Relaxed structures from a DFT study of the gas-phase oxidative addition MoBr4 + NH3 → MoH(NH2)Br4

They can include metastable forms and fragments. Learned potentials proposed many of the starting structures.

A free molecule (4 Br, 3 H, 1 Mo and 1 N atoms, singlet), relaxed in ωB97X-D3(BJ):
9
pbc="F F F"
Mo 0.365 0.342 -0.137
Br 0.575 -1.248 1.9
Br -0.185 1.657 -2.1
Br 0.226 2.25 1.303
Br 2.123 -0.811 -1.282
H 1.557 0.13 0.99
N -1.237 -0.604 -0.193
H -1.527 -1.329 0.452
H -1.895 -0.387 -0.934

The reactants' complex (4 Br, 3 H, 1 Mo and 1 N atoms, triplet), relaxed in ωB97X-D3(BJ):
9
pbc="F F F"
Mo 0.052 -0.621 -0.732
Br -0.695 -2.171 0.934
Br -1.558 0.861 -1.707
Br 2.356 0.036 -0.721
Br 0.185 -2.18 -2.565
N -0.07 0.845 0.993
H -1.02 0.899 1.351
H 0.54 0.557 1.753
H 0.21 1.775 0.694
